Relaxed point defects in ReCoB (Pnma)

Each is one defect in a periodic cell, named by the atoms that it adds and removes. Nearby atoms may have rearranged, and its site needn't be the most stable one. Unless it was free, the lattice is the bulk crystal's, which may come from another functional.

W in place of one Re atom (B32Co32Re31W), relaxed in r2SCAN:
96
Lattice="5.5986 -6.4853 6.465 -5.5986 -6.4853 6.465 -5.5986 -6.4853 -6.465" pbc="T T T"
Re -5.763 -7.212 -4.335
B -4.025 -5.676 -4.087
B -4.13 -8.902 -4.031
Co -7.546 -8.914 -3.582
Co -3.602 -7.292 -2.869
Re -5.439 -8.898 -2.126
Re -2.626 -8.93 -1.11
Re -2.628 -5.661 -1.094
B -4.319 -10.528 -0.807
B -4.288 -7.306 -0.797
Co -0.804 -10.552 -0.373
Co -6.4 -10.541 -0.354
Co -0.795 -4.051 -0.37
Co -0.814 -7.294 -0.348
Co -10.345 -12.161 0.332
Co -4.759 -12.162 0.356
Co -4.812 -8.908 0.367
Co -4.741 -5.677 0.365
B -6.913 -12.158 0.8
B -1.339 -12.155 0.801
B -6.856 -8.914 0.819
B -1.249 -8.925 0.818
B -1.315 -5.668 0.802
B -1.25 -2.428 0.819
Re -8.548 -13.831 1.11
Re -2.964 -13.839 1.109
Re -8.555 -10.485 1.112
Re -2.964 -10.478 1.109
Re -2.948 -7.347 1.11
Re -2.95 -3.998 1.111
Re -5.759 -13.74 2.121
Re -5.756 -10.573 2.13
Re -0.159 -10.622 2.123
Re -5.758 -7.238 2.121
Re -0.159 -7.245 2.129
Re -0.154 -4.099 2.121
B -4.12 -15.404 2.432
B -4.069 -12.16 2.418
B -4.119 -8.908 2.431
B 1.468 -8.924 2.435
B -4.044 -5.675 2.418
B 1.543 -5.675 2.422
Co -7.553 -15.405 2.885
Co -7.597 -12.158 2.861
Co -2.041 -12.154 2.864
Co -7.553 -8.911 2.885
Co -1.946 -8.926 2.88
Co -2.006 -5.669 2.862
Co -3.605 -13.794 3.594
Co -3.634 -10.524 3.592
Co 1.995 -10.539 3.586
Co -3.587 -7.306 3.591
Co 1.984 -7.306 3.598
Co 1.984 -4.039 3.587
B -7.123 -13.773 4.044
B -1.529 -13.773 4.046
B -7.09 -10.544 4.039
B -1.524 -10.546 4.04
B -1.505 -7.29 4.042
B -1.501 -4.056 4.038
Re -5.443 -15.383 4.341
Re -5.43 -12.189 4.342
Re -5.442 -8.875 4.341
Re 0.159 -8.937 4.339
Re 0.17 -5.669 4.343
W 0.175 -12.158 4.352
Re -2.626 -15.414 5.358
Re -2.657 -12.141 5.353
Re -2.625 -8.941 5.358
Re 2.971 -8.926 5.355
Re -2.633 -5.656 5.355
Re 2.946 -5.662 5.359
B -4.319 -17.015 5.649
B -4.299 -13.792 5.668
B -4.328 -10.525 5.655
B 1.3 -10.526 5.672
B -4.287 -7.304 5.661
B 1.287 -7.304 5.654
Co -0.814 -13.768 6.107
Co -0.802 -10.55 6.118
Co -0.813 -7.291 6.098
Co 4.772 -7.281 6.115
Co -4.811 -15.408 6.838
Co -4.76 -12.159 6.817
Co -4.81 -8.905 6.837
Co 0.786 -8.917 6.833
B -1.325 -12.158 7.262
B -1.256 -8.917 7.284
Re -2.958 -13.83 7.577
Re -2.964 -10.485 7.578
Re -0.157 -10.592 8.596
Co -2.011 -12.159 9.332
Co 1.979 -10.529 10.056
B -1.532 -13.77 10.511
B -1.497 -10.549 10.506
Re 0.174 -12.194 10.8
